Relaxed structures from a DFT study of these cases:
- bis(ethylcyclopentadienyl)ruthenium adsorbed on a full inhibitor layer of ethanol (bound by EtOH → C2H5O* + ½ H2; 5.4 per nm²) on bare Co(0001)
- the reaction Ru(EtCp)2 → C14H17Ru* + H* (by C-H scission; Ru(EtCp)2 = bis(ethylcyclopentadienyl)ruthenium) at a full inhibitor layer of ethanol (bound by EtOH → C2H5O* + ½ H2; 5.4 per nm²) on bare Co(0001)
- the reaction [C2H5O]* + Ru(EtCp)2 → EtCp* + [C2H5O]Ru(EtCp) (Ru(EtCp)2 = bis(ethylcyclopentadienyl)ruthenium) at a full inhibitor layer of ethanol (bound by EtOH → C2H5O* + ½ H2; 5.4 per nm²) on bare Co(0001)
- bis(ethylcyclopentadienyl)ruthenium adsorbed on a full inhibitor layer of ethanol (bound by EtOH → C2H5O* + ½ H2; 5.4 per nm²), less one molecule per cell, on bare Co(0001)
- the reaction Ru(EtCp)2 → C14H17Ru* + H* (by C-H scission; Ru(EtCp)2 = bis(ethylcyclopentadienyl)ruthenium) at a full inhibitor layer of ethanol (bound by EtOH → C2H5O* + ½ H2; 5.4 per nm²), less one molecule per cell, on bare Co(0001)
- the reaction [C2H5O]* + Ru(EtCp)2 → EtCp* + [C2H5O]Ru(EtCp) (Ru(EtCp)2 = bis(ethylcyclopentadienyl)ruthenium) at a full inhibitor layer of ethanol (bound by EtOH → C2H5O* + ½ H2; 5.4 per nm²), less one molecule per cell, on bare Co(0001)

They can include metastable forms and reference structures, such as a clean host or a free molecule. Learned potentials proposed many of the starting structures, and made any amorphous part.

A slab (C21Co112H44O7, net moment 202.5 μB), relaxed in r2SCAN+rVV10 with the first 56 atoms held:
184
Lattice="13.0347 0 0 -6.5174 11.2884 0 0 0 30" pbc="T T F"
Co 3.724 0.537 6
Co 10.242 0.537 6
Co -0.466 1.344 6
Co 6.052 1.344 6
Co 1.862 2.15 6
Co 8.38 2.15 6
Co 4.19 2.957 6
Co 10.707 2.957 6
Co 0 3.763 6
Co 6.517 3.763 6
Co 2.328 4.569 6
Co 8.845 4.569 6
Co -1.862 5.375 6
Co 4.655 5.375 6
Co 0.465 6.182 6
Co 6.983 6.182 6
Co -3.724 6.988 6
Co 2.793 6.988 6
Co -1.397 7.794 6
Co 5.121 7.794 6
Co 0.931 8.601 6
Co 7.448 8.601 6
Co -3.259 9.407 6
Co 3.259 9.407 6
Co -0.931 10.213 6
Co 5.586 10.213 6
Co -5.121 11.02 6
Co 1.397 11.02 6
Co 5.121 0.269 8.001
Co 11.638 0.269 8.001
Co 0.931 1.075 8.001
Co 7.448 1.075 8.001
Co 3.259 1.881 8.001
Co 9.776 1.881 8.001
Co -0.931 2.688 8.001
Co 5.586 2.688 8.001
Co 1.397 3.494 8.001
Co 7.914 3.494 8.001
Co 3.724 4.3 8.001
Co 10.242 4.3 8.001
Co -0.465 5.107 8.001
Co 6.052 5.107 8.001
Co 1.862 5.913 8.001
Co 8.38 5.913 8.001
Co -2.328 6.719 8.001
Co 4.19 6.719 8.001
Co 0 7.526 8.001
Co 6.517 7.526 8.001
Co -4.19 8.332 8.001
Co 2.328 8.332 8.001
Co -1.862 9.138 8.001
Co 4.655 9.138 8.001
Co 0.466 9.945 8.001
Co 6.983 9.945 8.001
Co -3.724 10.751 8.001
Co 2.793 10.751 8.001
Co 3.715 0.56 10.02
Co -0.473 1.347 10.003
Co 1.877 2.176 10.049
Co 0.014 3.787 10.028
Co 0.449 6.202 10.027
Co 2.805 7.009 10.003
Co 5.128 7.806 10.041
Co -0.92 10.226 10.05
Co 10.251 0.539 10.108
Co 6.09 1.378 10.065
Co 8.397 2.146 10.093
Co 4.226 2.962 10.13
Co 10.698 2.965 10.051
Co 6.537 3.768 10.106
Co 2.355 4.577 10.061
Co 8.848 4.574 10.076
Co -1.864 5.382 10.057
Co 4.68 5.36 10.061
Co 6.987 6.181 10.063
Co -3.72 7 10.059
Co -1.395 7.793 10.094
Co 0.937 8.616 10.072
Co 7.456 8.603 10.075
Co -3.235 9.422 10.061
Co 3.274 9.441 10.071
Co 5.601 10.226 10.062
Co -5.11 11.014 10.051
Co 1.415 11.031 10.094
Co 5.056 0.313 11.909
Co 0.909 1.092 11.885
Co -0.88 2.708 11.891
Co 1.833 5.954 11.901
Co 4.17 6.669 11.91
Co 11.715 0.286 12.02
Co 3.203 1.889 12.036
Co 1.384 3.535 12.038
Co 7.949 3.473 12.019
Co 10.248 4.278 12.017
Co -0.416 5.129 12.016
Co 8.404 5.939 11.992
Co -2.361 6.746 12.041
Co 6.487 7.572 11.996
Co 2.348 8.27 11.968
Co -4.138 8.377 11.996
Co -1.821 9.141 12.028
Co 4.732 9.106 12.02
Co 0.44 9.962 12.012
Co -3.723 10.756 12.022
Co 7.443 1.033 12.078
Co 9.824 1.913 12.076
Co 5.577 2.683 12.118
Co 3.677 4.322 12.088
Co 6.021 5.095 12.1
Co 0.034 7.556 12.053
Co 7.001 9.937 12.061
Co 2.778 10.751 12.138
O -1.832 5.329 13.436
O 7.074 6.346 13.405
O 3.274 9.254 13.381
O 2.677 3.165 13.501
O -0.463 8.864 13.49
O 10.554 0.705 13.563
O -4.727 9.911 13.554
C 8.001 2.308 13.921
C 7.057 3.419 13.973
C 7.241 1.086 14.118
C 5.745 2.866 14.208
C 5.853 1.456 14.26
H 9.013 2.418 14.279
H 7.338 4.39 14.34
H -1.631 10.851 14.444
H 1.397 0.417 14.473
H 7.655 0.184 14.553
H 3.822 0.929 14.584
H 11.077 2.426 14.567
H 4.892 3.431 14.558
H 12.203 1.094 14.742
C 11.135 1.339 14.707
H -0.742 4.144 14.702
H 3.598 6.997 14.729
H 1.891 7.371 14.678
H -2.362 7.485 14.738
C -4.944 10.654 14.747
C -1.371 5.042 14.753
C 7.406 6.659 14.754
H 7.956 7.607 14.757
C 3.158 9.094 14.785
C 4.813 0.569 14.859
H 1.237 2.645 14.868
C 2.232 3.109 14.852
H 1.563 5.14 14.854
C -0.578 8.665 14.896
H 6.041 10.066 14.907
H -0.723 5.864 15.079
H 8.089 5.891 15.13
C 2.837 7.665 15.134
H -2.671 9.178 15.058
H 0.082 7.845 15.19
H 4.101 9.404 15.244
H 2.375 9.772 15.15
H 5.524 7.539 15.272
C -2.002 8.351 15.295
H 2.908 2.461 15.424
H 9.82 4.099 15.364
H -0.217 9.567 15.404
H -4.032 10.626 15.353
C 2.189 4.485 15.464
H 3.19 4.919 15.507
H 5.607 5.792 15.549
C 6.167 6.729 15.611
C 6.924 10.13 15.55
C -2.501 4.836 15.738
H -3.036 5.766 15.928
C 10.477 0.956 16.017
H 9.401 1.139 15.997
H 7.135 9.144 15.958
H 2.78 7.525 16.218
H 4.128 11.197 16.261
C 4.96 0.534 16.385
H -2.063 8.137 16.366
H 6.707 10.805 16.383
H 1.782 4.444 16.479
H 5.956 0.196 16.679
H -2.1 4.473 16.688
H 6.43 6.909 16.657
H 4.815 1.533 16.805
H 10.908 1.561 16.82
H -2.291 11.15 16.836

A molecule (C9H14ORu), relaxed in r2SCAN+rVV10:
25
C9H14ORu
C -0.415 -2.778 -1.164
C 0.981 -2.667 -1.737
O 1.599 -1.465 -1.346
H -1.032 -1.947 -1.512
H -0.377 -2.741 -0.074
H -0.886 -3.715 -1.468
H 1.606 -3.503 -1.399
H 0.953 -2.699 -2.833
Ru 1.538 0.077 -0.324
C 0.712 2.027 -0.16
C -0.116 1.05 0.499
C -1.555 0.777 0.22
C -2.472 1.72 1.004
C 0.685 0.466 1.545
C 1.981 1.077 1.514
C 1.989 2.044 0.47
H 0.418 2.622 -1.012
H -1.739 0.884 -0.852
H -1.78 -0.262 0.477
H -2.272 2.761 0.744
H -2.314 1.61 2.079
H -3.521 1.511 0.791
H 0.361 -0.304 2.229
H 2.817 0.824 2.147
H 2.839 2.632 0.161

A slab (C28Co112H53O7Ru, net moment 202.4 μB), relaxed in r2SCAN+rVV10 with the first 56 atoms held:
201
Lattice="13.0347 0 0 -6.5174 11.2884 0 0 0 30" pbc="T T F"
Co 3.724 0.537 6
Co 10.242 0.537 6
Co -0.466 1.344 6
Co 6.052 1.344 6
Co 1.862 2.15 6
Co 8.38 2.15 6
Co 4.19 2.957 6
Co 10.707 2.957 6
Co 0 3.763 6
Co 6.517 3.763 6
Co 2.328 4.569 6
Co 8.845 4.569 6
Co -1.862 5.375 6
Co 4.655 5.375 6
Co 0.465 6.182 6
Co 6.983 6.182 6
Co -3.724 6.988 6
Co 2.793 6.988 6
Co -1.397 7.794 6
Co 5.121 7.794 6
Co 0.931 8.601 6
Co 7.448 8.601 6
Co -3.259 9.407 6
Co 3.259 9.407 6
Co -0.931 10.213 6
Co 5.586 10.213 6
Co -5.121 11.02 6
Co 1.397 11.02 6
Co 5.121 0.269 8.001
Co 11.638 0.269 8.001
Co 0.931 1.075 8.001
Co 7.448 1.075 8.001
Co 3.259 1.881 8.001
Co 9.776 1.881 8.001
Co -0.931 2.688 8.001
Co 5.586 2.688 8.001
Co 1.397 3.494 8.001
Co 7.914 3.494 8.001
Co 3.724 4.3 8.001
Co 10.242 4.3 8.001
Co -0.465 5.107 8.001
Co 6.052 5.107 8.001
Co 1.862 5.913 8.001
Co 8.38 5.913 8.001
Co -2.328 6.719 8.001
Co 4.19 6.719 8.001
Co 0 7.526 8.001
Co 6.517 7.526 8.001
Co -4.19 8.332 8.001
Co 2.328 8.332 8.001
Co -1.862 9.138 8.001
Co 4.655 9.138 8.001
Co 0.466 9.945 8.001
Co 6.983 9.945 8.001
Co -3.724 10.751 8.001
Co 2.793 10.751 8.001
Co 3.715 0.558 10.044
Co -0.447 1.343 10.041
Co 6.063 1.358 10.013
Co 0.024 3.784 10.042
Co 6.531 3.79 10.039
Co 0.45 6.207 10.034
Co -3.709 6.987 10.043
Co 2.816 6.994 10.041
Co -3.233 9.434 10.044
Co 1.409 11.023 10.047
Co 10.254 0.554 10.059
Co 1.872 2.153 10.104
Co 8.399 2.151 10.056
Co 4.199 2.967 10.087
Co 10.714 2.963 10.062
Co 2.349 4.567 10.065
Co 8.864 4.581 10.057
Co -1.851 5.377 10.065
Co 4.668 5.388 10.055
Co 6.989 6.189 10.062
Co -1.393 7.808 10.103
Co 5.138 7.793 10.113
Co 0.948 8.611 10.078
Co 7.457 8.604 10.053
Co 3.282 9.433 10.075
Co -0.917 10.221 10.078
Co 5.594 10.215 10.06
Co -5.107 11.022 10.065
Co 5.108 0.326 11.935
Co -0.887 2.696 11.922
Co 5.641 2.701 11.948
Co 7.927 3.475 11.943
Co 1.814 5.926 11.903
Co -4.129 8.349 11.919
Co 11.649 0.258 11.987
Co 0.89 1.106 12.025
Co 7.408 1.079 11.952
Co 10.215 4.264 12.036
Co -0.423 5.113 12.041
Co 8.392 5.905 11.989
Co -2.366 6.756 12.022
Co 2.382 8.333 11.988
Co 6.964 9.912 12.021
Co 2.722 10.75 12.025
Co 3.311 1.906 12.064
Co 9.768 1.936 12.055
Co 1.393 3.51 12.07
Co 3.734 4.32 12.083
Co 6.009 5.068 12.053
Co 4.142 6.693 12.063
Co 0.044 7.558 12.053
Co 6.566 7.578 12.052
Co 4.687 9.116 12.061
Co -1.853 9.164 12.092
Co 0.472 9.973 12.075
Co -3.663 10.761 12.05
O 10.275 0.512 13.364
O 2.783 3.212 13.449
O -1.875 5.393 13.386
O 7.023 6.152 13.39
O -5.127 11.033 13.388
O 3.687 8.099 13.473
O -0.449 8.886 13.474
H 1.677 6.791 14.651
C 10.494 0.447 14.767
H 0.992 4.476 14.844
C -1.953 5.446 14.806
C 7.305 5.955 14.77
C 3.257 8.234 14.823
C -5.211 11.02 14.808
C 2.755 3.259 14.875
H 7.734 4.951 14.883
C -0.44 9.074 14.889
H 2.591 9.104 14.884
H 6.645 9.232 14.941
H 11.224 1.221 15.029
H 9.887 3.675 15.033
H -4.646 8.957 14.966
H -2.387 9.976 14.979
H 4.427 10.761 14.993
H 0.482 0.391 15.108
H 0.681 2.758 15.088
H -1.405 3.39 15.069
H -2.773 6.121 15.076
H 8.066 6.686 15.07
H 0.098 10.003 15.106
H 2.238 0.151 15.211
H 5.882 3.23 15.173
H 3.473 4.016 15.205
H -1.018 5.881 15.182
H 3.209 6.124 15.222
H -2.392 8.226 15.199
H 1.954 11.176 15.236
H 8.767 1.62 15.279
H 3.106 2.298 15.261
C 1.356 3.577 15.348
H 5.295 5.404 15.269
C 2.545 6.986 15.29
H 0.113 8.244 15.341
C -5.44 9.618 15.321
C -2.193 4.073 15.388
C -1.846 9.141 15.434
C 9.203 0.649 15.515
H 5.66 7.12 15.495
H 4.132 8.441 15.452
H 5.037 0.725 15.567
C 6.057 6.111 15.603
C 6.17 2.597 16.001
C 5.724 1.259 16.208
H 2.207 7.096 16.325
H 1.319 3.741 16.427
H -5.453 9.601 16.415
H -2.206 4.113 16.481
H -1.832 9.273 16.52
H 9.373 0.593 16.592
H 6.264 5.921 16.659
C 7.087 2.921 17.047
H 7.602 3.863 17.165
C 6.367 0.757 17.381
H 3.281 4.674 17.522
H 2.272 2.163 17.602
H -3.038 10.88 17.838
H -0.271 11.057 17.803
C 7.216 1.785 17.911
Ru 5.158 2.466 17.944
C 3.539 3.902 18.231
C 3.004 2.576 18.277
H -4.699 11.226 18.316
C -3.731 10.875 18.681
H 9.059 1.185 18.783
H -3.861 9.846 19.02
C 8.117 1.653 19.099
H 8.973 3.648 19.129
C 4.482 4.028 19.298
C 3.612 1.874 19.366
H 5.058 4.911 19.533
C 3.306 0.476 19.805
H 7.658 0.957 19.809
C 8.427 2.974 19.792
C 4.524 2.782 19.996
H 7.505 3.475 20.091
H 4.21 0.04 20.241
H 2.564 0.511 20.612
H 9.042 2.815 20.679
H 5.141 2.552 20.854

A slab (C28Co112H53O7Ru, net moment 202.4 μB), relaxed in r2SCAN+rVV10 with the first 56 atoms held:
201
Lattice="13.0347 0 0 -6.5174 11.2884 0 0 0 30" pbc="T T F"
Co 3.724 0.537 6
Co 10.242 0.537 6
Co -0.466 1.344 6
Co 6.052 1.344 6
Co 1.862 2.15 6
Co 8.38 2.15 6
Co 4.19 2.957 6
Co 10.707 2.957 6
Co 0 3.763 6
Co 6.517 3.763 6
Co 2.328 4.569 6
Co 8.845 4.569 6
Co -1.862 5.375 6
Co 4.655 5.375 6
Co 0.465 6.182 6
Co 6.983 6.182 6
Co -3.724 6.988 6
Co 2.793 6.988 6
Co -1.397 7.794 6
Co 5.121 7.794 6
Co 0.931 8.601 6
Co 7.448 8.601 6
Co -3.259 9.407 6
Co 3.259 9.407 6
Co -0.931 10.213 6
Co 5.586 10.213 6
Co -5.121 11.02 6
Co 1.397 11.02 6
Co 5.121 0.269 8.001
Co 11.638 0.269 8.001
Co 0.931 1.075 8.001
Co 7.448 1.075 8.001
Co 3.259 1.881 8.001
Co 9.776 1.881 8.001
Co -0.931 2.688 8.001
Co 5.586 2.688 8.001
Co 1.397 3.494 8.001
Co 7.914 3.494 8.001
Co 3.724 4.3 8.001
Co 10.242 4.3 8.001
Co -0.465 5.107 8.001
Co 6.052 5.107 8.001
Co 1.862 5.913 8.001
Co 8.38 5.913 8.001
Co -2.328 6.719 8.001
Co 4.19 6.719 8.001
Co 0 7.526 8.001
Co 6.517 7.526 8.001
Co -4.19 8.332 8.001
Co 2.328 8.332 8.001
Co -1.862 9.138 8.001
Co 4.655 9.138 8.001
Co 0.466 9.945 8.001
Co 6.983 9.945 8.001
Co -3.724 10.751 8.001
Co 2.793 10.751 8.001
Co 3.715 0.556 10.038
Co -0.45 1.341 10.042
Co 6.063 1.355 10.011
Co 6.534 3.786 10.034
Co 4.667 5.386 10.045
Co 0.447 6.207 10.037
Co -3.711 6.983 10.048
Co 2.809 6.997 10.045
Co 7.459 8.604 10.048
Co -3.234 9.429 10.041
Co 1.408 11.021 10.045
Co 10.254 0.552 10.062
Co 1.867 2.155 10.105
Co 8.401 2.152 10.053
Co 4.199 2.968 10.078
Co 10.717 2.963 10.064
Co 0.025 3.783 10.051
Co 2.344 4.566 10.068
Co 8.864 4.582 10.064
Co -1.85 5.375 10.065
Co 6.995 6.186 10.062
Co -1.392 7.805 10.104
Co 5.138 7.793 10.1
Co 0.949 8.608 10.088
Co 3.278 9.429 10.083
Co -0.918 10.218 10.075
Co 5.591 10.216 10.056
Co -5.107 11.022 10.059
Co 5.109 0.324 11.929
Co 7.413 1.082 11.945
Co -0.884 2.694 11.927
Co 5.64 2.701 11.937
Co 7.926 3.474 11.942
Co 1.811 5.925 11.906
Co -4.13 8.343 11.92
Co 11.646 0.258 11.995
Co 0.888 1.104 12.022
Co 3.306 1.908 12.043
Co 10.219 4.262 12.042
Co -0.419 5.11 12.049
Co 6.005 5.071 12.028
Co 8.39 5.901 12.016
Co 4.142 6.688 12.045
Co -2.365 6.753 12.022
Co 6.562 7.575 12.033
Co 2.384 8.33 12.024
Co 4.694 9.117 12.047
Co 6.967 9.908 12.01
Co 2.721 10.748 12.029
Co -3.662 10.757 12.038
Co 9.768 1.935 12.056
Co 1.399 3.508 12.101
Co 3.732 4.322 12.075
Co 0.045 7.566 12.067
Co -1.856 9.157 12.086
Co 0.475 9.971 12.066
O 10.266 0.513 13.378
O -1.871 5.395 13.385
O 6.974 6.16 13.382
O -5.122 11.018 13.371
O 2.828 3.195 13.455
O 3.744 8.076 13.456
O -0.468 8.923 13.473
C 10.463 0.47 14.783
H 8.006 4.184 14.846
C -1.93 5.459 14.806
C 6.968 6.065 14.803
C -5.221 10.971 14.788
H -0.375 11.248 14.798
C 2.887 3.121 14.878
H 6.249 4.04 14.888
H 1.907 6.75 14.866
C 3.566 8.114 14.866
H 7.026 8.981 14.852
C -0.5 9.096 14.886
H -2.021 10.62 14.901
H 10.105 3.571 15.049
H -4.247 9.06 14.988
H 4.438 10.808 15.027
H 0.356 0.166 15.077
H 11.149 1.281 15.055
H 0.824 2.598 15.073
H -1.167 3.477 15.096
H 3.484 5.984 15.093
H -2.801 6.068 15.082
H 2.97 9.001 15.111
H 2.122 0.273 15.205
H 3.276 2.134 15.157
H 3.605 3.869 15.23
H 1.138 4.334 15.156
H -1.027 5.974 15.158
H 6.029 6.502 15.166
H 7.796 6.673 15.187
H 1.956 11.083 15.242
H 8.663 1.55 15.266
C 7.095 4.629 15.254
H 4.552 8.232 15.335
H -1.156 8.324 15.308
H 0.515 8.928 15.269
C -5.181 9.546 15.29
C -0.997 10.475 15.261
C -2.027 4.074 15.403
C 2.882 6.858 15.352
C 9.153 0.605 15.519
C 1.514 3.353 15.458
H 7.122 4.571 16.346
H -0.979 10.611 16.346
H 2.741 6.886 16.436
H -5.263 9.517 16.38
H 1.527 3.29 16.548
H -2.052 4.128 16.495
H 9.323 0.573 16.597
H 5.156 2.515 16.554
H -3.295 10.787 17.136
H 1.083 1.114 17.215
H 7.138 0.97 17.469
C 5.083 2.755 17.605
H 3.197 3.962 17.748
H 8.068 2.351 17.997
C 4.047 3.511 18.236
C -3.303 11.005 18.193
H 0.166 0.119 18.325
C 0.91 0.926 18.278
C 7.307 1.63 18.324
H -0.559 2.514 18.413
C 6.038 2.369 18.6
C 2.186 0.436 18.886
C 0.337 2.174 18.937
H 1.072 2.982 18.93
H -1.402 10.06 18.916
Ru 4.095 1.499 19.074
C -2.299 10.621 19.135
H 8.738 0.274 19.223
C 7.843 0.831 19.504
C 4.349 3.585 19.631
H 7.092 0.123 19.859
C 5.576 2.886 19.853
H 0.062 1.986 19.977
C 2.571 0.497 20.264
H 8.109 1.482 20.339
H 3.758 4.086 20.383
C -2.696 11.108 20.419
H 6.065 2.761 20.808
H 2.015 0.975 21.056
H -2.151 10.986 21.342

A slab (C28Co112H53O7Ru, net moment 205 μB), relaxed in r2SCAN+rVV10 with the first 56 atoms held:
201
Lattice="13.0347 0 0 -6.5174 11.2884 0 0 0 30" pbc="T T F"
Co 3.724 0.537 6
Co 10.242 0.537 6
Co -0.466 1.344 6
Co 6.052 1.344 6
Co 1.862 2.15 6
Co 8.38 2.15 6
Co 4.19 2.957 6
Co 10.707 2.957 6
Co 0 3.763 6
Co 6.517 3.763 6
Co 2.328 4.569 6
Co 8.845 4.569 6
Co -1.862 5.375 6
Co 4.655 5.375 6
Co 0.465 6.182 6
Co 6.983 6.182 6
Co -3.724 6.988 6
Co 2.793 6.988 6
Co -1.397 7.794 6
Co 5.121 7.794 6
Co 0.931 8.601 6
Co 7.448 8.601 6
Co -3.259 9.407 6
Co 3.259 9.407 6
Co -0.931 10.213 6
Co 5.586 10.213 6
Co -5.121 11.02 6
Co 1.397 11.02 6
Co 5.121 0.269 8.001
Co 11.638 0.269 8.001
Co 0.931 1.075 8.001
Co 7.448 1.075 8.001
Co 3.259 1.881 8.001
Co 9.776 1.881 8.001
Co -0.931 2.688 8.001
Co 5.586 2.688 8.001
Co 1.397 3.494 8.001
Co 7.914 3.494 8.001
Co 3.724 4.3 8.001
Co 10.242 4.3 8.001
Co -0.465 5.107 8.001
Co 6.052 5.107 8.001
Co 1.862 5.913 8.001
Co 8.38 5.913 8.001
Co -2.328 6.719 8.001
Co 4.19 6.719 8.001
Co 0 7.526 8.001
Co 6.517 7.526 8.001
Co -4.19 8.332 8.001
Co 2.328 8.332 8.001
Co -1.862 9.138 8.001
Co 4.655 9.138 8.001
Co 0.466 9.945 8.001
Co 6.983 9.945 8.001
Co -3.724 10.751 8.001
Co 2.793 10.751 8.001
Co 8.383 2.145 10.013
Co 1.878 2.167 10.045
Co 2.344 4.58 10.043
Co 8.862 4.578 10.023
Co 4.667 5.414 10.043
Co 0.477 6.157 10.019
Co 0.965 8.596 9.977
Co -0.936 10.248 10.046
Co -5.112 11.027 10.045
Co 3.727 0.548 10.059
Co 10.248 0.531 10.057
Co -0.469 1.356 10.053
Co 6.046 1.352 10.09
Co 4.22 2.976 10.07
Co 10.723 2.96 10.071
Co 0.021 3.768 10.091
Co 6.505 3.759 10.065
Co -1.857 5.396 10.064
Co 6.98 6.193 10.051
Co -3.718 6.998 10.085
Co 2.795 7.002 10.098
Co -1.384 7.821 10.069
Co 5.143 7.815 10.091
Co 7.473 8.608 10.081
Co -3.245 9.415 10.094
Co 3.264 9.427 10.128
Co 5.598 10.223 10.051
Co 1.418 11.04 10.065
Co 3.288 1.927 11.944
Co 7.92 3.455 11.906
Co 0.079 7.499 11.9
Co 0.482 9.844 11.92
Co 11.647 0.284 11.995
Co 0.912 1.145 11.98
Co 7.436 1.079 12.014
Co 9.735 1.923 11.965
Co -0.88 2.728 12.042
Co 1.429 3.472 12.04
Co 10.239 4.304 12.033
Co 3.782 4.379 11.98
Co -0.508 5.138 12.033
Co 6.041 5.073 12.011
Co 8.419 5.846 11.97
Co 1.816 5.925 12.019
Co -2.307 6.777 12.041
Co 4.19 6.766 12.011
Co 4.692 9.15 12.037
Co 6.958 9.931 12.032
Co -3.714 10.774 11.987
Co 5.087 0.255 12.096
Co 5.592 2.675 12.15
Co 6.608 7.555 12.057
Co -4.146 8.347 12.052
Co 2.355 8.336 12.13
Co -1.823 9.135 12.109
Co 2.71 10.746 12.143
O 10.303 0.655 13.385
O 2.399 4.604 13.406
O 7.042 6.013 13.437
O -5.148 11.096 13.376
O -1.429 4.062 13.475
O -2.754 8.028 13.529
O 3.955 8.081 13.516
H 3.192 2.062 13.739
C 4.301 1.798 13.77
Ru 0.226 11.031 13.908
C 4.568 0.443 14.332
H -2.721 10.972 14.309
H 9.369 2.959 14.413
H 5.742 7.756 14.442
H 5.119 3.776 14.491
H 7.528 4.353 14.543
C 5.109 2.7 14.584
C 7.621 5.444 14.623
H 8.688 5.682 14.621
C 1.088 0.085 14.747
C 10.496 1.159 14.707
H 11.461 1.667 14.701
C 4.683 7.759 14.713
H 0.774 8.356 14.688
H 2.56 10.296 14.722
H 0.038 0.382 14.816
C -1.42 4.502 14.836
C 2.606 4.757 14.813
H -1.114 5.553 14.832
H -1.195 7.702 14.813
C -2.195 8.141 14.843
H 2.247 6.86 14.876
H 3.678 4.884 14.983
H 4.423 6.737 14.996
H 1.701 0.941 15.06
H 8.427 1.629 15.086
C 9.401 2.116 15.11
H 0.345 3.321 15.121
H -2.052 9.202 15.064
H -2.445 4.464 15.214
H 0.808 5.898 15.163
H 7.34 9.306 15.224
H 2.317 3.826 15.312
H 10.553 0.317 15.403
C 1.878 5.955 15.355
C 1.718 10.244 15.404
C 5.413 0.61 15.482
C 0.883 9.077 15.482
C 5.725 1.993 15.613
H 4.717 9.718 15.59
H -4.096 9.943 15.647
C -5.16 10.173 15.618
C -0.494 3.683 15.718
H -4.07 7.779 15.839
C 6.985 5.93 15.905
H -2.953 6.413 15.919
C -3.024 7.499 15.931
C 4.454 8.696 15.869
H 5.95 5.598 15.994
H 7.009 7.016 15.981
H 9.58 2.492 16.122
H -0.992 2.823 16.163
H 3.425 8.68 16.225
H -0.971 11.164 16.269
H 2.037 6.052 16.433
H 7.148 3.335 16.474
H -0.1 4.296 16.531
H -5.498 10.361 16.64
H 5.11 8.395 16.692
C 1.732 10.81 16.728
C 6.423 2.584 16.793
H 7.542 5.526 16.754
C 0.379 8.984 16.776
H -2.665 7.85 16.902
H 8.813 0.388 17.043
H -0.293 8.219 17.144
H 6.983 1.798 17.304
H 4.85 4.013 17.276
C 0.918 10.05 17.554
C 5.424 3.223 17.765
H 4.712 2.48 18.129
H 5.936 3.656 18.626
H 5.369 0.26 18.723
H -1.503 9.834 18.911
C 0.616 10.31 18.997
C -0.855 10.643 19.257
H 1.246 11.131 19.354
H 0.888 9.432 19.594
H -1.048 10.798 20.321
